Relaxed structures: In0.5Ga0.5P/In0.625Al0.125Ga0.25As0.25P0.75 on GaAs(001)

Each layer is strained to the substrate's lattice, and an alloy is one quasirandom cell.

Bulk In0.625Al0.125Ga0.25As0.25P0.75, strained in its (001) plane (2 Al, 4 As, 4 Ga, 10 In and 12 P atoms), relaxed in r2SCAN+rVV10:
32
Lattice="7.9917 0 0 0 7.9917 0 0 0 11.7695" pbc="T T T"
In 0.064 0.007 0.729
In 0.091 3.99 0.732
Ga 3.922 0.052 0.767
In 3.933 3.946 0.765
P 5.896 0.029 2.054
P 6.006 3.968 2.165
P 2.083 0.021 2.28
P 2.015 3.974 2.386
Ga 2.036 6.014 3.602
In 5.946 6.028 3.597
Ga 2.022 1.974 3.684
In 5.96 1.961 3.692
P 0.111 1.994 5.046
As 0.101 5.992 5.042
P 3.871 1.909 5.16
As 3.88 6.083 5.168
In 0.114 0.041 6.611
Al 3.87 0.048 6.619
In 0.085 3.949 6.65
In 3.93 3.955 6.656
As 5.896 0.023 7.947
P 5.999 3.969 8.077
P 2.089 0.024 8.196
P 2.016 3.983 8.309
Ga 1.996 6.029 9.546
Al 2.023 1.972 9.593
In 5.957 1.99 9.626
In 6.003 5.995 9.559
P 0.113 1.992 10.957
P 0.115 6.003 10.957
P 3.869 1.9 11.067
As 3.889 6.086 11.074

A superlattice of the two layers (2 Al, 6 As, 19 Ga, 27 In and 42 P atoms), relaxed in r2SCAN:
96
Lattice="7.9917 0 0 0 7.9917 0 0 0 34.6502" pbc="T T T"
Ga 0.014 3.976 0.589
Ga 3.983 3.965 0.63
In 0.01 0.023 0.7
Ga 3.987 0.034 0.655
P 1.991 3.982 1.918
P 5.997 4.061 1.933
P 2.123 0.019 2.068
P 5.872 7.915 2.08
Ga 5.948 5.945 3.408
In 2.039 2.049 3.533
In 5.957 2.038 3.483
In 2.032 5.949 3.494
P 7.858 5.988 4.803
P 4.122 5.88 4.931
P 7.981 1.992 4.968
P 4.013 2.11 5.089
Ga 4.044 4.042 6.422
In 7.947 4.041 6.413
In 4.036 7.947 6.422
In 7.937 7.936 6.418
P 2.104 4.11 7.77
P 5.886 4.004 7.895
P 1.99 7.876 7.896
P 5.988 0.001 8.021
In 2.026 2.038 9.245
Ga 2.033 5.949 9.241
Ga 5.951 2.044 9.265
Ga 5.959 5.957 9.254
P 7.988 5.87 10.503
P 7.877 2.128 10.614
P 4 5.984 10.611
P 4.099 2.003 10.721
In 7.945 7.958 11.93
Ga 4.026 4.032 11.987
Ga 7.941 4.042 12
Ga 4.038 7.951 11.973
P 2.002 4.005 13.234
P 2.087 7.986 13.267
P 5.964 4.111 13.387
P 5.901 7.878 13.422
In 2.032 2.001 14.766
In 5.952 1.999 14.82
In 2.022 5.993 14.791
Ga 5.945 5.997 14.852
P 7.904 5.982 16.189
P 0.02 2.008 16.255
P 4.056 6.07 16.306
P 3.966 1.909 16.371
In 0.016 7.977 17.737
Ga 3.974 7.978 17.74
In 0.017 4.007 17.775
In 3.983 4.001 17.768
P 5.889 0.012 19.109
P 2.092 7.978 19.227
P 2.017 3.988 19.343
P 5.984 3.971 19.254
Ga 2.033 1.964 20.635
Ga 2.035 6.008 20.592
In 5.951 1.944 20.731
In 5.946 6.033 20.662
P 0.132 1.991 22.032
As 0.12 5.991 22.062
P 3.849 1.904 22.165
As 3.858 6.081 22.188
In 0.127 0.048 23.614
Al 3.862 0.048 23.626
In 0.096 3.939 23.653
In 3.927 3.95 23.665
As 5.9 0.025 24.942
P 6.004 3.966 25.082
P 2.093 0.027 25.204
P 2.018 3.982 25.323
Al 2.027 1.969 26.598
In 5.958 1.985 26.631
Ga 1.999 6.036 26.551
In 6.006 5.999 26.564
P 0.121 1.983 27.956
P 0.123 6.016 27.962
P 3.867 1.892 28.073
As 3.887 6.098 28.083
In 0.084 0.014 29.517
In 3.92 3.945 29.523
In 0.118 3.99 29.481
Ga 3.918 0.058 29.563
P 5.906 0.039 30.826
P 6.018 3.97 30.87
P 2.087 0.034 31.105
P 2.019 3.97 31.168
In 5.959 6.006 32.314
In 5.98 1.999 32.42
Ga 2.044 6.002 32.399
Ga 2.031 1.999 32.522
As 0.076 5.943 33.806
P 3.944 1.993 33.946
P 0.072 2.06 33.86
As 3.931 6.003 33.918
